Relaxed structures: P4/nmm SnO(001) on Pnma CaTiO3(010)

2 cells of SnO(001) on 1 of CaTiO3(010), with [1-10] along [001]; the film is strained by +1.4% and −0.1% in the plane and +0.2% along its normal. The learned potential PET-MAD placed the film on the substrate, for up to three pairs of terminations. DFT then relaxed up to 6 Å on each side of the interface, with the rest of the substrate held and the rest of the film rigid, and the same atoms of each slab alone.

The interface (10 Ca, 50 O, 20 Sn and 10 Ti atoms), relaxed in r2SCAN+rVV10:
90
Lattice="5.3625 0 0 0 5.4441 0 0 0 56" pbc="T T F"
O 3.027 2.587 7.123
O 5.021 5.307 7.123
Ca 2.774 0.259 7.333
Ca 5.277 2.984 7.333
O 1.096 1.595 8.739
O 1.587 4.319 8.739
Ti 0.003 0.055 8.975
Ti 2.682 2.776 8.974
O 3.775 1.091 9.288
O 4.27 3.814 9.287
O 0.396 0.098 10.934
O 2.286 2.821 10.935
Ca 5.337 2.506 10.96
Ca 2.708 5.226 10.96
O 3.803 1.143 12.517
O 4.24 3.865 12.517
Ti 0 0 12.822
Ti 2.681 2.722 12.822
O 1.122 1.579 13.126
O 1.559 4.302 13.126
Ca 2.637 0.225 14.726
O 3.089 2.623 14.726
Ca 0.044 2.947 14.726
O 4.954 5.345 14.726
O 1.122 1.579 16.328
O 1.559 4.302 16.328
Ti 0 0 16.631
Ti 2.681 2.722 16.631
O 3.803 1.143 16.935
O 4.24 3.865 16.935
O 0.408 0.099 18.537
Ca 5.319 2.497 18.537
O 2.273 2.821 18.537
Ca 2.725 5.219 18.537
O 3.813 1.172 20.105
O 4.231 3.894 20.105
Ti 2.672 2.662 20.416
Ti 0.01 5.384 20.416
O 1.13 1.59 20.757
O 1.552 4.312 20.757
O 3.123 2.626 22.332
O 4.923 5.349 22.332
Ca 2.593 0.2 22.447
Ca 0.091 2.922 22.448
O 1.188 1.448 23.956
O 1.497 4.17 23.956
Ti 5.272 0.105 24.153
Ti 2.775 2.828 24.153
O 3.827 1.14 24.514
O 4.221 3.862 24.513
Sn 0.035 0.025 27.19
Sn 2.666 2.747 27.19
O 4.032 1.393 28.276
O 4.032 4.113 28.276
O 1.352 1.388 28.374
O 1.35 4.112 28.375
Sn 2.709 0.029 29.465
Sn 5.357 2.75 29.465
Sn 0.012 0.029 31.934
Sn 2.693 2.751 31.934
O 1.352 1.389 33.079
O 4.034 1.39 33.08
O 1.352 4.113 33.08
O 4.033 4.111 33.079
Sn 2.694 0.03 34.225
Sn 0.012 2.752 34.225
Sn 0.012 0.029 36.713
Sn 2.693 2.751 36.713
O 1.352 1.389 37.858
O 4.034 1.39 37.858
O 1.352 4.113 37.858
O 4.033 4.111 37.858
Sn 2.694 0.03 39.003
Sn 0.012 2.752 39.003
Sn 0.012 0.029 41.491
Sn 2.693 2.751 41.491
O 1.352 1.389 42.636
O 4.034 1.39 42.637
O 1.352 4.113 42.637
O 4.033 4.111 42.636
Sn 2.694 0.03 43.781
Sn 0.012 2.752 43.781
Sn 0.016 0.039 46.376
Sn 2.697 2.761 46.376
O 1.354 1.399 47.521
O 4.036 1.399 47.522
O 1.355 4.121 47.522
O 4.036 4.121 47.521
Sn 2.697 0.039 48.675
Sn 0.016 2.761 48.675

The strained slab of P4/nmm SnO(001) alone (20 O and 20 Sn atoms), relaxed in r2SCAN+rVV10:
40
Lattice="5.3625 0 0 0 5.4441 0 0 0 35.84" pbc="T T F"
Sn 0.028 0.022 7.102
Sn 2.71 2.744 7.102
O 1.367 1.382 8.254
O 4.048 1.382 8.255
O 1.366 4.104 8.255
O 4.048 4.104 8.254
Sn 2.709 0.021 9.401
Sn 0.028 2.743 9.401
Sn 0.025 0.012 11.998
Sn 2.706 2.734 11.998
O 1.365 1.372 13.143
O 4.047 1.373 13.144
O 1.366 4.096 13.144
O 4.046 4.094 13.143
Sn 2.707 0.013 14.288
Sn 0.026 2.735 14.288
Sn 0.025 0.012 16.776
Sn 2.706 2.734 16.776
O 1.365 1.372 17.921
O 4.047 1.373 17.922
O 1.366 4.096 17.922
O 4.046 4.094 17.921
Sn 2.707 0.013 19.066
Sn 0.026 2.735 19.066
Sn 0.025 0.012 21.554
Sn 2.706 2.734 21.554
O 1.365 1.372 22.699
O 4.047 1.373 22.7
O 1.366 4.096 22.7
O 4.046 4.094 22.699
Sn 2.707 0.013 23.844
Sn 0.026 2.735 23.844
Sn 0.029 0.021 26.439
Sn 2.71 2.744 26.439
O 1.368 1.382 27.585
O 4.05 1.382 27.586
O 1.368 4.104 27.586
O 4.049 4.104 27.585
Sn 2.711 0.022 28.738
Sn 0.029 2.744 28.738

The interface (10 Ca, 50 O, 20 Sn and 10 Ti atoms), relaxed in r2SCAN+rVV10:
90
Lattice="5.3625 0 0 0 5.4441 0 0 0 56" pbc="T T F"
O 3.849 1.16 6.92
O 4.197 3.883 6.917
Ti 5.262 0.09 7.276
Ti 2.783 2.813 7.276
O 1.206 1.425 7.441
O 1.479 4.148 7.443
Ca 2.592 0.178 8.944
Ca 0.092 2.899 8.945
O 3.115 2.633 9.081
O 4.931 5.353 9.081
O 1.131 1.59 10.657
O 1.552 4.312 10.658
Ti 2.668 2.653 10.996
Ti 0.013 5.375 10.998
O 3.813 1.172 11.3
O 4.233 3.894 11.3
O 0.408 0.099 12.867
Ca 5.319 2.497 12.867
O 2.273 2.821 12.867
Ca 2.725 5.219 12.867
O 3.803 1.143 14.468
O 4.24 3.865 14.468
Ti 0 0 14.772
Ti 2.681 2.722 14.772
O 1.122 1.579 15.076
O 1.559 4.302 15.076
Ca 2.637 0.225 16.677
O 3.089 2.623 16.677
Ca 0.044 2.947 16.677
O 4.954 5.345 16.677
O 1.122 1.579 18.278
O 1.559 4.302 18.278
Ti 0 0 18.582
Ti 2.681 2.722 18.582
O 3.803 1.143 18.886
O 4.24 3.865 18.886
Ca 5.332 2.501 20.445
Ca 2.712 5.223 20.445
O 0.396 0.098 20.477
O 2.284 2.821 20.477
O 3.779 1.104 22.116
O 4.264 3.826 22.116
Ti 0.001 0.059 22.433
Ti 2.68 2.781 22.433
O 1.094 1.606 22.659
O 1.586 4.328 22.659
Ca 2.76 0.265 24.071
Ca 5.284 2.987 24.071
O 3.02 2.597 24.295
O 5.023 5.319 24.295
Sn 0.003 2.705 27.43
Sn 2.673 5.427 27.431
O 4.02 1.348 28.553
O 1.338 1.35 28.582
O 1.338 4.071 28.582
O 4.019 4.071 28.553
Sn 2.682 2.71 29.713
Sn 5.357 5.432 29.713
Sn 5.361 2.713 32.175
Sn 2.68 5.435 32.175
O 1.339 1.352 33.321
O 4.02 1.35 33.32
O 1.339 4.072 33.32
O 4.021 4.074 33.321
Sn 2.681 2.713 34.465
Sn 5.362 5.436 34.465
Sn 5.361 2.713 36.953
Sn 2.68 5.435 36.953
O 1.339 1.352 38.099
O 4.02 1.35 38.098
O 1.339 4.072 38.098
O 4.021 4.074 38.099
Sn 2.681 2.713 39.243
Sn 5.362 5.436 39.243
Sn 5.361 2.713 41.731
Sn 2.68 5.435 41.731
O 1.339 1.352 42.877
O 4.02 1.35 42.876
O 1.339 4.072 42.876
O 4.021 4.074 42.877
Sn 2.681 2.713 44.021
Sn 5.362 5.436 44.021
Sn 2.684 0 46.616
Sn 0.003 2.722 46.616
O 1.342 1.361 47.763
O 4.022 1.361 47.762
O 1.341 4.083 47.762
O 4.023 4.083 47.763
Sn 0.003 0.001 48.915
Sn 2.684 2.723 48.915
